Relaxed surfaces of LaPt2Al2 (P4/nmm)

Miller indices refer to the conventional cell with roughly a = 4.4 Å, c = 10.2 Å. A slab's termination, or an adsorbate's site, needn't be the most stable one. Unless it was free, the lattice is the bulk crystal's, which may come from another functional.

A (112) slab with C added as an adsorbate (12 Al, 1 C, 6 La and 12 Pt atoms), relaxed in RPBE with the first 18 atoms held:
31
Lattice="6.2485 0 0 0 12.0875 0 0 0 22.3333" pbc="T T F"
Al 0 10.731 6.562
Pt 0 4.785 7.072
Pt 1.633 9.002 7.243
Pt 4.615 9.002 7.243
La 3.124 6.006 7.344
Al 1.47 2.754 7.402
Al 4.778 2.754 7.402
La 3.124 11.815 7.361
Pt 0 0.78 7.827
Al 0 7.176 7.852
Pt 3.124 3.188 9.255
Al 3.124 9.128 9.254
La 0 10.149 9.829
Al 1.519 1.199 9.917
Al 4.729 1.199 9.917
Pt 1.551 7.242 9.917
Pt 4.697 7.242 9.917
La 0 4.336 10.004
Pt 3.124 11.319 10.536
Al 3.124 5.335 10.605
Pt 0 1.686 11.948
Al 0 7.159 12.019
Al 1.326 11.737 12.547
Al 4.922 11.737 12.547
La 3.124 2.358 12.581
Pt 1.73 5.455 12.657
Pt 4.518 5.455 12.657
Pt 0 9.555 12.672
La 3.124 9.038 12.766
C 3.124 11.57 13.124
Al 0 3.793 13.224

A (112) slab with CH3 added as an adsorbate (12 Al, 1 C, 3 H, 6 La and 12 Pt atoms), relaxed in RPBE with the first 18 atoms held:
34
Lattice="6.2485 0 0 0 12.0875 0 0 0 22.3333" pbc="T T F"
Al 0 10.731 6.562
Pt 0 4.785 7.072
Pt 1.633 9.002 7.243
Pt 4.615 9.002 7.243
La 3.124 6.006 7.344
Al 1.47 2.754 7.402
Al 4.778 2.754 7.402
La 3.124 11.815 7.361
Pt 0 0.78 7.827
Al 0 7.176 7.852
Pt 3.124 3.188 9.255
Al 3.124 9.128 9.254
La 0 10.149 9.829
Al 1.519 1.199 9.917
Al 4.729 1.199 9.917
Pt 1.551 7.242 9.917
Pt 4.697 7.242 9.917
La 0 4.336 10.004
Al 3.123 5.363 10.594
Pt 3.124 11.296 10.604
Pt 0 1.676 11.999
Al 0.002 7.324 11.965
Al 1.448 11.77 12.431
Al 4.8 11.771 12.431
La 3.123 2.678 12.454
La 3.126 8.404 12.488
Pt 1.546 5.411 12.556
Pt 4.701 5.414 12.553
Pt -0.001 9.719 12.749
Al 6.245 3.693 13.661
C 6.224 3.411 15.652
H 0.847 2.826 15.99
H 5.327 2.856 15.973
H 6.235 4.372 16.19

A (112) slab (12 Al, 6 La and 12 Pt atoms), relaxed in RPBE with the first 18 atoms held:
30
Lattice="6.2485 0 0 0 12.0875 0 0 0 22.3333" pbc="T T F"
Al 0 10.731 6.562
Pt 0 4.785 7.072
Pt 1.633 9.002 7.243
Pt 4.615 9.002 7.243
La 3.124 6.006 7.344
Al 1.47 2.754 7.402
Al 4.778 2.754 7.402
La 3.124 11.815 7.361
Pt 0 0.78 7.827
Al 0 7.176 7.852
Pt 3.124 3.188 9.255
Al 3.124 9.128 9.254
La 0 10.149 9.829
Al 1.519 1.199 9.917
Al 4.729 1.199 9.917
Pt 1.551 7.242 9.917
Pt 4.697 7.242 9.917
La 0 4.336 10.004
Al 3.124 5.354 10.574
Pt 3.124 11.301 10.573
Pt 0 1.608 12.011
Al 0 7.298 11.985
Al 1.474 11.719 12.437
Al 4.774 11.72 12.437
La 3.124 2.672 12.473
La 3.124 8.481 12.493
Pt 1.642 5.481 12.585
Pt 4.606 5.48 12.585
Pt 0 9.691 12.761
Al 0 3.756 13.27
